Relaxed crystal structures

NiSe2 (Pa-3), relaxed in PBE:
{"group": "Pa-3", "cell": {"a": 5.937}, "sites": [["Ni", "4a", 0, 0, 0], ["Se", "8c", 0.3759, 0.3759, 0.3759]]}

RhSe2 (Pa-3), relaxed in PBE:
{"group": "Pa-3", "cell": {"a": 6.082}, "sites": [["Rh", "4a", 0, 0, 0], ["Se", "8c", 0.3774, 0.3774, 0.3774]]}

IrSe2 (Pa-3), relaxed in PBE:
{"group": "Pa-3", "cell": {"a": 6.092}, "sites": [["Ir", "4a", 0, 0, 0], ["Se", "8c", 0.3712, 0.3712, 0.3712]]}

LaC2 (Pa-3), relaxed in PBE:
{"group": "Pa-3", "cell": {"a": 5.988}, "sites": [["La", "4a", 0, 0, 0], ["C", "8c", 0.4377, 0.4377, 0.4377]]}

BaN2 (Pa-3), relaxed in PBE:
{"group": "Pa-3", "cell": {"a": 6.284}, "sites": [["Ba", "4a", 0, 0, 0], ["N", "8c", 0.4423, 0.4423, 0.4423]]}

BaN2 (Pa-3), no spin, relaxed in PBE:
{"group": "Pa-3", "cell": {"a": 6.247}, "sites": [["Ba", "4a", 0, 0, 0], ["N", "8c", 0.4425, 0.4425, 0.4425]]}

PtAs2 (Pa-3), relaxed in PBE:
{"group": "Pa-3", "cell": {"a": 6.058}, "sites": [["Pt", "4a", 0, 0, 0], ["As", "8c", 0.3834, 0.3834, 0.3834]]}

ScS2 (Pa-3), relaxed in PBE:
{"group": "Pa-3", "cell": {"a": 6.267}, "sites": [["Sc", "4a", 0, 0, 0], ["S", "8c", 0.3783, 0.3783, 0.3783]]}

PdGe2 (Pa-3), relaxed in PBE:
{"group": "Pa-3", "cell": {"a": 6.123}, "sites": [["Pd", "4a", 0, 0, 0], ["Ge", "8c", 0.3785, 0.3785, 0.3785]]}

CoSb2 (Pa-3), relaxed in PBE:
{"group": "Pa-3", "cell": {"a": 6.268}, "sites": [["Co", "4a", 0, 0, 0], ["Sb", "8c", 0.3658, 0.3658, 0.3658]]}

NiSn2 (Pa-3), relaxed in PBE:
{"group": "Pa-3", "cell": {"a": 6.361}, "sites": [["Ni", "4a", 0, 0, 0], ["Sn", "8c", 0.3511, 0.3511, 0.3511]]}

FeTe2 (Pa-3), relaxed in PBE:
{"group": "Pa-3", "cell": {"a": 6.278}, "sites": [["Fe", "4a", 0, 0, 0], ["Te", "8c", 0.3684, 0.3684, 0.3684]]}
